Relaxed crystal structures

Ba4BiSb3O12 (R-3), relaxed in r2SCAN:
{"group": "R-3", "cell": {"a": 6.043, "c": 29.4}, "sites": [["Ba", "6c", 0, 0, 0.1244], ["Ba", "6c", 0, 0, 0.3741], ["Sb", "3a", 0, 0, 0], ["Sb", "6c", 0, 0, 0.2508], ["Bi", "3b", 0, 0, 0.5], ["O", "18f", 0.3543, 0.2133, 0.0432], ["O", "18f", 0.3583, 0.2189, 0.545]]}

Ba8Sc3Sb5O24 (Pm-3m), relaxed in r2SCAN:
{"group": "Pm-3m", "cell": {"a": 8.289}, "sites": [["Ba", "8g", 0.2521, 0.2521, 0.2521], ["Sb", "1a", 0, 0, 0], ["Sb", "3d", 0.5, 0, 0], ["Sb", "1b", 0.5, 0.5, 0.5], ["Sc", "3c", 0, 0.5, 0.5], ["O", "6e", 0.2632, 0, 0], ["O", "6f", 0.2581, 0.5, 0.5], ["O", "12h", 0.2441, 0.5, 0]]}

Ba4YBi2SbO12 (P4/mmm), relaxed in r2SCAN:
{"group": "P4/mmm", "cell": {"a": 6.077, "c": 8.585}, "sites": [["Ba", "4i", 0, 0.5, 0.2485], ["Bi", "1a", 0, 0, 0], ["Sb", "1c", 0.5, 0.5, 0], ["Bi", "1b", 0, 0, 0.5], ["Y", "1d", 0.5, 0.5, 0.5], ["O", "4j", 0.2678, 0.2678, 0], ["O", "4k", 0.2438, 0.2438, 0.5], ["O", "2g", 0, 0, 0.2588], ["O", "2h", 0.5, 0.5, 0.2344]]}

Ba4YBi2TaO12 (P2/m), relaxed in r2SCAN:
{"group": "P2/m", "cell": {"a": 6.105, "b": 6.063, "c": 8.546, "beta": 90.22}, "sites": [["Ba", "2m", 0.5058, 0, 0.247], ["Ba", "2n", 0.0014, 0.5, 0.7514], ["Bi", "1a", 0, 0, 0], ["Ta", "1e", 0.5, 0.5, 0], ["Bi", "1c", 0, 0, 0.5], ["Y", "1h", 0.5, 0.5, 0.5], ["O", "2m", 0.0606, 0, 0.2605], ["O", "2n", 0.5528, 0.5, 0.7673], ["O", "4o", 0.2713, 0.2684, -0.0293], ["O", "4o", 0.758, 0.7552, 0.4685]]}

Ba4Bi2ScTaO12 (P2/m), relaxed in r2SCAN:
{"group": "P2/m", "cell": {"a": 6.023, "b": 6.001, "c": 8.464, "beta": 90.12}, "sites": [["Ba", "2m", 0.5033, 0, 0.2534], ["Ba", "2n", 0, 0.5, 0.7461], ["Bi", "1a", 0, 0, 0], ["Ta", "1e", 0.5, 0.5, 0], ["Bi", "1c", 0, 0, 0.5], ["Sc", "1h", 0.5, 0.5, 0.5], ["O", "2m", 0.0415, 0, 0.26], ["O", "2n", 0.5375, 0.5, 0.7601], ["O", "4o", 0.2693, 0.2678, -0.0224], ["O", "4o", 0.7489, 0.748, 0.4804]]}

Ba4YBi2NbO12 (P2/m), relaxed in r2SCAN:
{"group": "P2/m", "cell": {"a": 6.105, "b": 6.063, "c": 8.548, "beta": 90.23}, "sites": [["Ba", "2m", 0.5059, 0, 0.2467], ["Ba", "2n", 0.0014, 0.5, 0.7517], ["Bi", "1a", 0, 0, 0], ["Nb", "1e", 0.5, 0.5, 0], ["Bi", "1c", 0, 0, 0.5], ["Y", "1h", 0.5, 0.5, 0.5], ["O", "2m", 0.0612, 0, 0.2604], ["O", "2n", 0.5532, 0.5, 0.767], ["O", "4o", 0.2709, 0.2682, -0.0295], ["O", "4o", 0.758, 0.7552, 0.4682]]}

Ba4YBi2TaO12 (R3), relaxed in r2SCAN:
{"group": "R3", "cell": {"a": 6.083, "c": 29.611}, "sites": [["Ba", "3a", 0, 0, 0.127], ["Ba", "3a", 0, 0, 0.3752], ["Ba", "3a", 0, 0, 0.6261], ["Ba", "3a", 0, 0, 0.8765], ["Bi", "3a", 0, 0, -0.0003], ["Bi", "3a", 0, 0, 0.7529], ["Y", "3a", 0, 0, 0.5027], ["Ta", "3a", 0, 0, 0.2496], ["O", "9b", 0.3468, 0.2232, 0.0445], ["O", "9b", 0.6386, 0.7708, 0.9554], ["O", "9b", 0.3561, 0.2186, 0.5451], ["O", "9b", 0.6559, 0.7817, 0.4603]]}

Ba4YBi2TaO12 (Cm), relaxed in r2SCAN:
{"group": "Cm", "cell": {"a": 10.515, "b": 6.055, "c": 10.501, "beta": 108.97}, "sites": [["Ba", "2a", 0.128, 0, 0.381], ["Ba", "2a", 0.8716, 0, 0.6269], ["Ba", "2a", 0.6253, 0, 0.8745], ["Ba", "2a", 0.3738, 0, 0.1231], ["Bi", "2a", -0.0018, 0, -0.0027], ["Bi", "2a", 0.7514, 0, 0.2561], ["Y", "2a", 0.5008, 0, 0.5055], ["Ta", "2a", 0.2472, 0, 0.7469], ["O", "2a", 0.9012, 0, 0.1623], ["O", "2a", 0.1037, 0, 0.8338], ["O", "2a", 0.3897, 0, 0.6593], ["O", "2a", 0.6004, 0, 0.3477], ["O", "4b", 0.1462, 0.2587, 0.1163], ["O", "4b", 0.8465, 0.2681, 0.8774], ["O", "4b", 0.6454, 0.264, 0.6214], ["O", "4b", 0.3565, 0.2557, 0.3922]]}
